Relaxed structures from a DFT study of Zn on Ga's site next to interstitial H in InGaZnO4 (P2/m)

They can include metastable forms and reference structures, such as a clean host or a free molecule. Learned potentials proposed many of the starting structures, and made any amorphous part.

A periodic cell (Ga23HIn24O96Zn25, charge +1, net moment 1 μB), relaxed in HSE06:
169
Lattice="-9.4983 3.2922 -8.6329 -2.0037 -9.8765 8.6329 -7.7547 6.5843 8.6329" pbc="T T T"
O -11.453 4.931 -5.444
O -8.631 3.288 -5.34
In -10.503 0.002 -4.294
In -7.628 1.641 -4.304
In -10.51 3.281 -4.261
O -6.618 -0.004 -3.311
O -12.403 3.335 -3.251
O -9.547 -1.651 -3.179
O -9.53 1.645 -3.167
Zn -12.435 -0.016 -1.266
Zn -6.686 -0.004 -1.329
Zn -12.437 3.307 -1.264
Zn -6.691 3.289 -1.326
Zn -12.442 6.592 -1.334
Ga -15.304 8.226 -1.253
Ga -9.547 -1.646 -1.235
Ga -9.538 1.642 -1.226
Ga -3.796 1.629 -1.241
Ga -9.548 4.942 -1.246
O -10.465 -3.293 -1.031
O -10.451 -0.003 -1.03
O -4.678 -0.049 -0.98
O -10.449 3.294 -1.037
O -7.701 -1.646 -0.918
O -13.469 1.646 -0.95
O -7.692 1.64 -0.929
O -13.465 4.958 -0.917
O -9.529 -4.924 0.925
O -9.54 -1.644 0.935
O -9.542 1.646 0.922
O -3.816 1.692 0.929
O -15.293 4.926 0.921
O -9.54 4.941 0.929
O -15.286 8.211 0.932
O -6.799 -3.301 1.039
O -12.541 -3.249 1.046
O -12.54 0.012 1.026
O -12.542 3.292 1.031
O -6.796 3.296 1.033
O -6.817 0.015 1.054
O -0.987 0.122 1.1
O -12.538 6.59 1.051
Ga -7.696 -4.943 1.247
Ga -7.702 -1.646 1.246
Ga -13.459 1.651 1.237
Ga -13.455 4.945 1.22
Zn -10.455 -6.583 1.333
Zn -4.865 -3.401 1.328
Zn -10.557 -3.283 1.324
Zn -1.858 -1.742 1.263
Ga -13.464 -1.616 1.25
O -3.885 -1.64 1.256
Zn -10.555 0.003 1.335
Zn -4.887 0.112 1.315
Ga -7.714 1.663 1.262
Zn -10.556 3.292 1.303
Zn -16.295 6.558 1.347
H -3.849 -1.604 2.216
O -7.701 -4.943 3.189
O -13.456 -1.64 3.19
O -7.694 -1.649 3.186
O -13.467 1.638 3.174
O -7.703 1.66 3.204
O -13.465 4.938 3.166
O -7.69 4.931 3.181
O -13.457 8.248 3.185
O -10.612 -3.294 3.308
O -4.831 -3.269 3.344
O -1.964 -1.635 3.291
O -10.61 0.009 3.318
O -4.83 -0.028 3.334
O -16.357 3.291 3.324
O -10.598 3.276 3.287
O -4.865 3.291 3.328
O -16.352 6.586 3.333
O -10.598 6.594 3.283
In -12.516 3.281 4.244
In -9.613 4.93 4.243
In -12.51 6.597 4.243
In -6.754 -6.584 4.332
In -9.633 -4.935 4.309
In -3.878 -4.941 4.332
In -12.503 -3.285 4.325
In -6.752 -3.292 4.313
In -15.382 -1.641 4.312
In -9.629 -1.643 4.31
In -12.507 0.003 4.322
In -6.753 0 4.31
In -15.384 1.648 4.327
In -3.891 1.646 4.333
In -9.632 1.652 4.345
In -15.379 4.936 4.329
In -6.762 3.294 4.357
In -3.88 -1.649 4.526
O -8.667 -6.583 5.311
O -2.913 -6.606 5.338
O -14.402 -3.289 5.313
O -8.655 -3.293 5.308
O -14.407 0.003 5.317
O -8.65 -0.005 5.31
O -14.383 3.294 5.323
O -8.675 3.318 5.344
O -11.558 4.942 5.343
O -11.556 -4.939 5.438
O -5.812 -4.94 5.443
O -2.894 -3.33 5.38
O -11.557 -1.642 5.439
O -17.32 1.636 5.449
O -5.808 1.638 5.446
O -11.585 1.674 5.432
O -5.793 -8.259 5.457
O -5.832 -1.647 5.472
Ga -11.545 4.944 7.196
Zn -8.691 6.555 7.226
Zn -2.941 -6.59 7.32
Zn -8.698 -3.293 7.294
Zn -14.446 0.004 7.303
Zn -8.698 -0.008 7.3
Zn -14.434 3.298 7.307
Ga -5.813 -4.943 7.386
Ga -11.555 -1.638 7.384
Ga -5.825 -1.645 7.423
Ga -17.31 1.648 7.387
Ga -5.813 1.646 7.396
Ga -11.557 1.653 7.375
Zn -8.707 3.285 7.367
O -6.708 -6.6 7.568
O -12.466 -3.289 7.585
O -6.725 -3.301 7.598
O -18.245 -0.005 7.626
O -12.47 0.011 7.579
O -6.727 0.004 7.595
O -12.424 3.349 7.643
O -6.707 3.299 7.553
O -3.976 -4.957 7.712
O -9.711 -4.939 7.698
O -9.715 -1.655 7.696
O -15.467 -1.639 7.702
O -9.732 1.622 7.653
O -15.465 1.652 7.692
O -9.772 4.979 7.733
O -3.938 -8.285 7.772
O -5.805 -4.933 9.567
O -11.547 -1.641 9.551
O -5.8 -1.642 9.55
O -11.533 1.626 9.563
O -8.712 3.16 9.604
O -8.798 -3.294 9.683
O -14.542 0.002 9.668
O -8.794 -0.024 9.678
Ga -4.003 -8.114 9.913
Ga -9.704 -4.935 9.864
Zn -12.563 -3.288 9.924
Ga -9.707 -1.655 9.869
Ga -15.446 -1.646 9.863
Ga -9.689 1.612 9.895
Zn -6.846 -6.543 9.98
Zn -6.823 -3.285 9.951
Zn -12.566 -0.012 9.958
Zn -6.822 0.003 9.965
O -9.709 -1.643 11.822
O -9.711 1.642 11.844
O -6.852 -3.284 11.938
O -12.617 0.004 11.949
In -8.753 -3.289 12.919
In -11.633 -1.645 12.926
In -8.761 -0.001 12.962
O -10.663 -3.303 13.923
O -7.811 -4.915 14.073

A periodic cell (Ga23HIn24O96Zn25), relaxed in HSE06:
169
Lattice="-9.4983 3.2922 -8.6329 -2.0037 -9.8765 8.6329 -7.7547 6.5843 8.6329" pbc="T T T"
O -11.456 4.935 -5.438
O -8.604 3.289 -5.31
In -10.515 0.011 -4.313
In -7.631 1.648 -4.302
In -10.515 3.281 -4.316
O -6.626 -0.003 -3.317
O -12.399 3.328 -3.257
O -9.55 -1.642 -3.191
O -9.545 1.646 -3.173
Zn -12.435 -0.015 -1.272
Zn -6.679 -0.008 -1.332
Ga -3.805 1.632 -1.251
Zn -12.432 3.305 -1.279
Zn -6.694 3.288 -1.32
Ga -9.55 4.94 -1.251
Zn -12.438 6.594 -1.34
Ga -15.296 8.236 -1.258
Ga -9.547 -1.647 -1.248
Ga -9.541 1.64 -1.237
O -10.459 -3.289 -1.042
O -4.683 -0.058 -0.992
O -10.451 -0.005 -1.028
O -10.448 3.291 -1.023
O -7.703 -1.647 -0.927
O -13.468 1.648 -0.94
O -7.696 1.634 -0.929
O -13.458 4.956 -0.918
O -9.525 -4.93 0.918
O -9.537 -1.649 0.939
O -9.538 1.64 0.927
O -3.782 1.652 0.926
O -15.291 4.933 0.911
O -9.537 4.945 0.933
O -15.296 8.234 0.918
O -12.539 -3.28 1.044
O -6.795 -3.297 1.046
O -12.54 0.001 1.028
O -0.948 0.113 0.961
O -12.54 3.29 1.035
O -6.792 3.291 1.04
O -6.801 0.005 1.053
O -12.538 6.595 1.054
Ga -7.698 -4.941 1.249
Ga -13.457 -1.647 1.24
Zn -1.746 -1.648 1.181
Ga -13.456 1.644 1.229
Ga -13.452 4.946 1.211
Zn -10.536 -6.567 1.335
Zn -4.852 -3.371 1.338
Zn -10.562 -3.296 1.317
Ga -7.7 -1.648 1.25
O -3.833 -1.65 1.251
Zn -10.556 -0.003 1.329
Zn -4.855 0.074 1.334
Ga -7.705 1.653 1.256
Zn -10.55 3.292 1.303
Zn -16.289 6.575 1.336
H -3.585 -1.646 2.185
O -7.7 -4.941 3.193
O -7.695 -1.651 3.193
O -13.452 -1.641 3.185
O -13.465 1.635 3.168
O -7.7 1.65 3.198
O -13.472 4.939 3.155
O -7.689 4.937 3.19
O -13.467 8.249 3.173
O -10.606 -3.295 3.309
O -1.997 -1.647 3.276
O -10.609 0.007 3.316
O -4.841 -0.023 3.346
O -16.353 3.3 3.306
O -10.592 3.284 3.288
O -4.859 3.284 3.311
O -16.356 6.593 3.325
O -10.589 6.596 3.292
O -4.844 -3.281 3.351
In -12.516 3.282 4.232
In -12.517 6.6 4.228
In -6.758 -6.587 4.323
In -9.635 -4.942 4.32
In -3.88 -4.942 4.328
In -12.507 -3.295 4.31
In -6.756 -3.298 4.322
In -15.382 -1.643 4.296
In -9.631 -1.648 4.311
In -12.507 -0.001 4.32
In -6.753 -0.001 4.316
In -3.879 1.646 4.321
In -15.385 1.651 4.315
In -9.631 1.651 4.333
In -6.753 3.291 4.339
In -15.384 4.943 4.318
In -9.608 4.939 4.279
In -3.888 -1.649 4.504
O -8.654 -6.584 5.325
O -2.899 -6.584 5.321
O -14.405 -3.283 5.313
O -8.656 -3.296 5.317
O -14.408 0.004 5.309
O -8.653 -0.007 5.311
O -14.385 3.299 5.309
O -8.662 3.299 5.328
O -11.58 4.94 5.327
O -5.834 -8.259 5.436
O -11.563 -4.941 5.441
O -2.902 -3.33 5.379
O -11.56 -1.647 5.437
O -5.803 1.637 5.445
O -17.302 1.663 5.433
O -11.585 1.674 5.429
O -5.813 -4.948 5.452
O -5.833 -1.651 5.478
Ga -11.548 4.938 7.183
Zn -2.942 -6.58 7.309
Zn -8.7 -3.296 7.306
Zn -14.444 0.007 7.298
Zn -8.701 -0.009 7.301
Zn -14.433 3.301 7.296
Ga -5.814 -4.949 7.395
Ga -11.555 -1.638 7.384
Ga -5.825 -1.648 7.425
Ga -17.297 1.651 7.381
Ga -11.561 1.657 7.376
Ga -5.809 1.652 7.391
Zn -8.701 3.284 7.35
Zn -8.696 6.593 7.352
O -18.193 0.005 7.544
O -6.699 3.303 7.544
O -6.722 -6.599 7.593
O -12.465 -3.29 7.589
O -6.725 -3.304 7.602
O -12.469 0.011 7.572
O -6.726 0.006 7.595
O -12.436 3.346 7.634
O -3.981 -8.207 7.658
O -9.715 -4.942 7.699
O -3.976 -4.947 7.719
O -9.716 -1.654 7.691
O -15.456 -1.64 7.704
O -9.734 1.621 7.655
O -15.45 1.659 7.686
O -9.778 4.939 7.652
O -11.546 -1.638 9.548
O -5.803 -4.938 9.572
O -5.802 -1.645 9.551
O -11.54 1.634 9.559
O -8.706 3.175 9.594
O -8.801 -3.293 9.674
O -14.538 0.007 9.67
O -8.801 -0.019 9.678
Ga -3.936 -8.222 9.879
Ga -9.702 -4.938 9.878
Zn -12.56 -3.285 9.937
Ga -9.709 -1.653 9.885
Ga -15.458 -1.636 9.855
Ga -9.691 1.633 9.88
Zn -6.816 -6.583 9.958
Zn -6.825 -3.293 9.957
Zn -12.563 -0.008 9.967
Zn -6.824 0.009 9.95
O -9.712 -1.649 11.83
O -9.713 1.651 11.828
O -6.863 -3.282 11.94
O -12.612 -0.006 11.956
In -8.759 0.006 12.941
In -8.758 -3.287 12.966
In -11.634 -1.651 12.974
O -10.662 -3.302 13.964
O -7.793 -4.934 14.059

A periodic cell (Ga23HIn24O96Zn25, charge +1, net moment 1 μB), relaxed in DD-r2SCAN (24.7% exact exchange):
169
Lattice="-9.4467 3.2725 -8.5453 -1.9887 -9.8174 8.5453 -7.7065 6.545 8.5453" pbc="T T T"
O -11.385 4.897 -5.39
O -8.581 3.266 -5.278
In -7.584 1.63 -4.252
In -10.443 -0.002 -4.246
In -10.449 3.26 -4.208
O -6.579 -0.006 -3.268
O -12.332 3.315 -3.21
O -9.493 -1.645 -3.138
O -9.477 1.631 -3.126
Zn -6.645 -0.005 -1.301
Zn -6.649 3.268 -1.298
Zn -12.37 6.551 -1.309
Ga -9.495 -1.639 -1.211
Zn -12.36 -0.019 -1.241
Ga -9.485 1.629 -1.202
Ga -3.771 1.62 -1.22
Zn -12.364 3.286 -1.24
Ga -9.495 4.91 -1.223
Ga -15.22 8.176 -1.228
O -10.406 -3.276 -1.013
O -10.39 -0.006 -1.009
O -4.65 -0.046 -0.961
O -10.389 3.272 -1.019
O -7.658 -1.638 -0.905
O -13.392 1.634 -0.941
O -7.65 1.629 -0.915
O -13.389 4.926 -0.905
O -9.472 -4.895 0.923
O -9.483 -1.637 0.932
O -9.485 1.634 0.919
O -3.796 1.685 0.928
O -15.202 4.894 0.919
O -9.483 4.908 0.926
O -15.193 8.156 0.926
O -6.759 -3.283 1.029
O -12.467 -3.228 1.038
O -12.467 0.012 1.019
O -6.779 0.013 1.046
O -12.47 3.27 1.023
O -6.756 3.273 1.021
O -12.466 6.548 1.041
O -0.981 0.114 1.125
Ga -7.648 -4.915 1.233
Ga -13.383 -1.606 1.237
Ga -7.655 -1.638 1.231
O -3.867 -1.63 1.232
Ga -13.378 1.64 1.227
Ga -7.668 1.651 1.249
Ga -13.375 4.913 1.209
Zn -10.382 -6.549 1.322
Zn -4.835 -3.383 1.312
Zn -10.498 -3.265 1.309
Zn -1.856 -1.745 1.258
Zn -10.495 0.001 1.319
Zn -4.861 0.114 1.296
Zn -10.497 3.269 1.286
Zn -16.2 6.516 1.333
H -3.852 -1.584 2.187
O -13.387 1.627 3.146
O -13.385 4.906 3.138
O -7.641 4.896 3.147
O -7.654 -4.915 3.158
O -13.376 -1.631 3.16
O -7.647 -1.642 3.155
O -7.656 1.65 3.175
O -10.538 6.552 3.245
O -13.377 8.198 3.155
O -10.548 -3.276 3.277
O -4.799 -3.248 3.31
O -1.953 -1.627 3.264
O -10.546 0.008 3.287
O -4.797 -0.034 3.299
O -16.26 3.269 3.293
O -10.536 3.252 3.255
O -4.836 3.271 3.296
O -16.254 6.545 3.303
In -12.441 3.261 4.21
In -9.557 4.898 4.196
In -12.435 6.556 4.206
In -6.712 -6.546 4.295
In -9.575 -4.908 4.272
In -3.853 -4.914 4.292
In -12.428 -3.267 4.284
In -6.71 -3.274 4.273
In -15.291 -1.633 4.276
In -9.571 -1.636 4.271
In -12.433 0.002 4.284
In -6.71 -0.003 4.269
In -15.293 1.637 4.291
In -9.574 1.64 4.309
In -3.865 1.634 4.29
In -6.721 3.273 4.321
In -15.287 4.905 4.292
In -3.852 -1.642 4.489
O -2.896 -6.572 5.291
O -8.611 -6.545 5.269
O -14.317 -3.272 5.267
O -8.601 -3.276 5.263
O -2.873 -3.317 5.334
O -14.321 0.001 5.273
O -8.596 -0.008 5.265
O -14.296 3.273 5.28
O -8.625 3.301 5.299
O -11.486 4.912 5.301
O -5.753 -8.212 5.407
O -11.487 -4.909 5.393
O -5.774 -4.91 5.394
O -11.488 -1.634 5.392
O -5.797 -1.64 5.422
O -17.22 1.621 5.402
O -5.771 1.624 5.397
O -11.517 1.663 5.387
Ga -11.474 4.916 7.143
Zn -8.64 6.515 7.144
Zn -8.642 -3.276 7.232
Zn -14.359 0.003 7.243
Zn -8.642 -0.01 7.24
Zn -14.344 3.276 7.249
Zn -2.923 -6.555 7.257
Ga -5.777 -4.913 7.321
Ga -11.488 -1.63 7.319
Ga -17.212 1.635 7.324
Ga -11.488 1.642 7.312
Ga -5.778 1.634 7.33
Zn -8.652 3.268 7.304
Ga -5.789 -1.636 7.355
O -6.663 -6.561 7.498
O -12.392 -3.271 7.518
O -6.682 -3.283 7.529
O -12.395 0.009 7.512
O -6.683 0.003 7.525
O -6.665 3.277 7.482
O -9.653 -4.911 7.625
O -3.95 -4.929 7.638
O -15.377 -1.631 7.626
O -9.658 -1.647 7.622
O -18.146 -0.007 7.565
O -15.376 1.64 7.618
O -9.672 1.612 7.578
O -12.346 3.328 7.576
O -3.911 -8.244 7.709
O -9.71 4.956 7.67
O -5.765 -4.904 9.475
O -11.474 -1.633 9.46
O -5.759 -1.633 9.459
O -11.459 1.614 9.47
O -8.656 3.136 9.511
O -8.741 -3.277 9.585
O -14.455 0 9.57
O -8.737 -0.026 9.576
Ga -3.98 -8.06 9.808
Ga -9.641 -4.909 9.76
Zn -12.488 -3.271 9.815
Zn -6.78 -3.266 9.845
Ga -15.349 -1.639 9.763
Ga -9.644 -1.647 9.764
Zn -12.491 -0.014 9.85
Ga -9.627 1.597 9.792
Zn -6.806 -6.501 9.876
Zn -6.779 0.001 9.863
O -9.645 -1.633 11.699
O -9.649 1.628 11.725
O -6.804 -3.266 11.817
O -12.54 0.004 11.826
In -8.695 -3.272 12.785
In -11.561 -1.636 12.788
In -8.705 -0.004 12.837
O -10.596 -3.285 13.775
O -7.762 -4.884 13.939

A periodic cell (Ga23HIn24O96Zn25), relaxed in DD-r2SCAN (24.7% exact exchange):
169
Lattice="-9.4467 3.2725 -8.5453 -1.9887 -9.8174 8.5453 -7.7065 6.545 8.5453" pbc="T T T"
O -11.391 4.906 -5.382
O -8.554 3.268 -5.255
In -10.454 0.008 -4.266
In -7.587 1.637 -4.252
In -10.455 3.262 -4.27
O -6.587 -0.004 -3.273
O -9.496 -1.633 -3.15
O -12.327 3.308 -3.218
O -9.492 1.635 -3.134
Zn -6.639 -0.009 -1.303
Zn -12.358 3.284 -1.254
Zn -6.655 3.268 -1.293
Zn -12.364 6.553 -1.313
Ga -9.494 -1.638 -1.223
Zn -12.361 -0.016 -1.248
Ga -9.488 1.63 -1.214
Ga -3.786 1.622 -1.226
Ga -9.497 4.91 -1.227
Ga -15.209 8.184 -1.234
O -10.398 -3.27 -1.022
O -4.656 -0.057 -0.97
O -10.391 -0.005 -1.009
O -10.388 3.27 -1.005
O -7.661 -1.638 -0.912
O -13.392 1.637 -0.93
O -7.654 1.624 -0.916
O -13.382 4.924 -0.905
O -9.469 -4.901 0.915
O -9.482 -1.64 0.935
O -9.481 1.63 0.925
O -3.759 1.643 0.923
O -15.2 4.902 0.909
O -9.48 4.913 0.931
O -15.205 8.183 0.915
O -12.467 -3.26 1.034
O -6.757 -3.278 1.037
O -12.467 0.001 1.02
O -6.763 0.005 1.044
O -0.943 0.112 0.957
O -12.467 3.268 1.028
O -6.753 3.27 1.031
O -12.465 6.554 1.047
Ga -7.652 -4.913 1.234
Ga -13.377 -1.637 1.228
Ga -7.654 -1.639 1.236
O -3.812 -1.64 1.224
Zn -1.734 -1.639 1.178
Ga -13.376 1.633 1.219
Ga -7.659 1.642 1.243
Ga -13.372 4.915 1.201
Zn -10.475 -6.531 1.319
Zn -4.825 -3.352 1.318
Zn -10.502 -3.278 1.301
Zn -10.496 -0.004 1.314
Zn -4.827 0.073 1.315
Zn -10.49 3.271 1.29
Zn -16.194 6.535 1.321
H -3.574 -1.636 2.154
O -13.386 1.624 3.14
O -13.392 4.908 3.127
O -13.388 8.199 3.144
O -7.653 -4.912 3.162
O -13.371 -1.632 3.155
O -7.65 -1.642 3.162
O -1.984 -1.639 3.244
O -7.654 1.639 3.169
O -7.643 4.906 3.162
O -10.543 -3.276 3.277
O -4.812 -3.259 3.315
O -10.547 0.006 3.286
O -4.809 -0.028 3.311
O -16.257 3.279 3.275
O -10.529 3.263 3.259
O -4.83 3.262 3.279
O -16.258 6.552 3.293
O -10.526 6.556 3.262
In -12.441 3.262 4.197
In -9.552 4.908 4.245
In -12.442 6.558 4.192
In -6.717 -6.548 4.285
In -9.577 -4.913 4.281
In -3.855 -4.913 4.287
In -12.432 -3.276 4.271
In -6.714 -3.279 4.281
In -15.291 -1.635 4.258
In -9.573 -1.64 4.273
In -12.433 -0.001 4.284
In -6.712 -0.002 4.276
In -15.294 1.64 4.278
In -9.573 1.639 4.298
In -3.854 1.635 4.28
In -6.712 3.27 4.302
In -15.292 4.912 4.282
In -3.862 -1.64 4.465
O -8.601 -6.545 5.28
O -2.88 -6.545 5.276
O -14.319 -3.264 5.267
O -8.603 -3.277 5.272
O -2.881 -3.312 5.331
O -14.323 0.002 5.266
O -8.6 -0.008 5.267
O -14.299 3.277 5.266
O -8.609 3.278 5.286
O -11.512 4.909 5.285
O -5.799 -8.21 5.391
O -11.494 -4.912 5.394
O -5.777 -4.917 5.403
O -11.491 -1.638 5.39
O -5.799 -1.643 5.428
O -5.766 1.624 5.396
O -17.2 1.652 5.387
O -11.516 1.663 5.384
Ga -11.478 4.907 7.131
Zn -2.92 -6.541 7.249
Zn -8.645 -3.278 7.245
Zn -14.357 0.005 7.238
Zn -8.646 -0.011 7.242
Zn -14.344 3.28 7.237
Ga -5.779 -4.92 7.33
Ga -11.487 -1.631 7.321
Ga -17.196 1.64 7.319
Ga -11.493 1.645 7.315
Ga -5.773 1.64 7.326
Zn -8.645 3.263 7.29
Zn -8.641 6.551 7.291
Ga -5.79 -1.639 7.359
O -6.679 -6.56 7.524
O -12.39 -3.272 7.521
O -6.683 -3.285 7.533
O -18.083 0.003 7.478
O -12.394 0.008 7.505
O -6.683 0.004 7.527
O -6.655 3.281 7.476
O -3.956 -8.159 7.585
O -9.657 -4.913 7.626
O -3.952 -4.917 7.644
O -15.364 -1.632 7.631
O -9.658 -1.646 7.618
O -15.36 1.647 7.614
O -9.675 1.609 7.584
O -12.361 3.324 7.569
O -9.718 4.908 7.582
O -5.765 -4.909 9.481
O -11.474 -1.631 9.457
O -5.762 -1.636 9.461
O -11.468 1.621 9.468
O -8.651 3.154 9.503
O -8.746 -3.275 9.579
O -14.45 0.006 9.574
O -8.746 -0.021 9.581
Ga -3.909 -8.172 9.777
Ga -9.64 -4.91 9.778
Zn -12.485 -3.267 9.835
Ga -15.363 -1.628 9.756
Ga -9.648 -1.645 9.785
Zn -6.782 0.008 9.848
Ga -9.63 1.621 9.778
Zn -6.775 -6.543 9.854
Zn -6.783 -3.274 9.853
Zn -12.488 -0.011 9.863
O -9.651 -1.641 11.713
O -9.651 1.638 11.71
O -6.819 -3.264 11.822
O -12.534 -0.008 11.836
In -8.702 -3.269 12.841
In -8.703 0.005 12.816
In -11.562 -1.643 12.85
O -10.594 -3.284 13.833
O -7.742 -4.906 13.925

A periodic cell (Ga23HIn24O96Zn25), relaxed in r2SCAN:
169
Lattice="-9.5138 3.2959 -8.5977 -2.0024 -9.8877 8.5977 -7.7605 6.5918 8.5977" pbc="T T T"
O -11.472 4.939 -5.419
O -8.615 3.291 -5.293
In -10.528 0.008 -4.29
In -7.641 1.648 -4.277
In -10.528 3.285 -4.294
O -6.633 -0.004 -3.286
O -9.563 -1.645 -3.166
O -12.414 3.332 -3.23
O -9.558 1.647 -3.149
Zn -12.45 -0.016 -1.252
Zn -6.685 -0.009 -1.308
Zn -12.447 3.308 -1.258
Zn -6.702 3.292 -1.297
Zn -12.452 6.6 -1.319
Ga -9.563 -1.65 -1.226
Ga -9.556 1.641 -1.217
Ga -3.813 1.632 -1.229
Ga -9.565 4.945 -1.23
Ga -15.318 8.243 -1.238
O -10.478 -3.295 -1.023
O -4.692 -0.061 -0.969
O -10.469 -0.005 -1.009
O -10.467 3.294 -1.005
O -7.711 -1.649 -0.915
O -13.484 1.649 -0.933
O -7.704 1.635 -0.918
O -13.474 4.96 -0.909
O -9.539 -4.938 0.918
O -9.551 -1.653 0.937
O -9.551 1.641 0.928
O -3.788 1.653 0.925
O -15.312 4.938 0.912
O -9.55 4.949 0.933
O -15.316 8.241 0.917
O -12.549 -3.285 1.036
O -6.799 -3.302 1.037
O -12.55 0 1.021
O -6.804 0.004 1.045
O -0.946 0.108 0.957
O -12.551 3.292 1.03
O -6.795 3.295 1.032
O -12.549 6.601 1.05
Ga -7.705 -4.949 1.237
Ga -7.707 -1.651 1.239
O -3.837 -1.653 1.235
Zn -1.743 -1.651 1.186
Ga -13.47 -1.65 1.232
Ga -13.47 1.644 1.222
Ga -7.711 1.654 1.246
Ga -13.467 4.95 1.205
Zn -10.549 -6.579 1.325
Zn -4.858 -3.375 1.323
Zn -10.576 -3.302 1.306
Zn -10.57 -0.005 1.319
Zn -4.86 0.071 1.32
Zn -10.564 3.294 1.293
Zn -16.31 6.583 1.327
H -3.601 -1.649 2.175
O -13.488 4.943 3.144
O -7.708 -4.948 3.178
O -7.704 -1.653 3.178
O -13.466 -1.644 3.172
O -13.48 1.634 3.156
O -7.708 1.652 3.184
O -7.696 4.941 3.177
O -13.484 8.259 3.161
O -10.616 -3.3 3.29
O -4.845 -3.283 3.33
O -1.995 -1.651 3.259
O -10.621 0.006 3.299
O -4.842 -0.027 3.325
O -16.37 3.303 3.289
O -10.603 3.286 3.271
O -4.864 3.286 3.291
O -16.372 6.599 3.308
O -10.599 6.603 3.274
In -12.529 3.285 4.222
In -12.529 6.605 4.216
In -6.764 -6.595 4.312
In -9.644 -4.948 4.307
In -3.882 -4.948 4.313
In -12.52 -3.3 4.296
In -6.761 -3.303 4.306
In -9.641 -1.651 4.299
In -15.398 -1.646 4.283
In -12.521 -0.002 4.31
In -6.759 -0.002 4.301
In -3.881 1.646 4.305
In -15.402 1.652 4.304
In -9.641 1.651 4.322
In -6.759 3.293 4.328
In -15.4 4.948 4.31
In -9.619 4.943 4.269
In -3.889 -1.652 4.494
O -8.662 -6.592 5.32
O -2.9 -6.592 5.315
O -14.421 -3.288 5.305
O -8.664 -3.3 5.311
O -14.424 0.002 5.305
O -8.661 -0.008 5.306
O -14.399 3.3 5.305
O -8.671 3.302 5.325
O -11.592 4.944 5.317
O -5.839 -8.27 5.427
O -5.817 -4.953 5.44
O -11.575 -4.947 5.43
O -2.901 -3.337 5.371
O -11.571 -1.65 5.426
O -5.806 1.636 5.432
O -17.321 1.665 5.423
O -11.596 1.676 5.42
O -5.841 -1.654 5.465
Ga -11.558 4.942 7.175
Zn -2.941 -6.588 7.296
Zn -8.706 -3.301 7.292
Zn -14.458 0.005 7.286
Zn -8.707 -0.01 7.289
Zn -14.444 3.304 7.285
Zn -8.708 3.288 7.335
Zn -8.703 6.596 7.336
Ga -5.821 -4.955 7.379
Ga -5.832 -1.65 7.407
Ga -11.569 -1.641 7.369
Ga -17.318 1.651 7.367
Ga -11.574 1.658 7.363
Ga -5.816 1.652 7.374
O -18.217 0.003 7.527
O -6.709 3.306 7.525
O -3.98 -8.218 7.637
O -6.731 -6.607 7.575
O -12.483 -3.294 7.573
O -6.735 -3.308 7.585
O -12.486 0.009 7.555
O -6.736 0.005 7.579
O -9.74 1.621 7.635
O -12.451 3.351 7.622
O -9.785 4.943 7.633
O -3.977 -4.953 7.693
O -9.722 -4.948 7.675
O -9.723 -1.657 7.668
O -15.47 -1.644 7.679
O -15.465 1.659 7.664
O -5.808 -4.945 9.536
O -11.558 -1.641 9.512
O -5.806 -1.647 9.518
O -11.552 1.633 9.522
O -8.802 -3.298 9.632
O -14.546 0.005 9.626
O -8.802 -0.02 9.636
O -8.709 3.181 9.556
Ga -3.935 -8.233 9.831
Ga -9.707 -4.945 9.834
Ga -9.714 -1.656 9.84
Ga -15.47 -1.64 9.812
Ga -9.696 1.634 9.832
Zn -6.822 -6.591 9.911
Zn -12.573 -3.29 9.891
Zn -6.83 -3.298 9.911
Zn -12.576 -0.009 9.921
Zn -6.829 0.009 9.905
O -9.719 -1.653 11.781
O -9.72 1.651 11.778
O -6.866 -3.287 11.887
O -12.622 -0.008 11.902
In -8.763 -3.292 12.919
In -11.643 -1.654 12.929
In -8.764 0.005 12.893
O -10.669 -3.308 13.925
O -7.796 -4.941 14.013
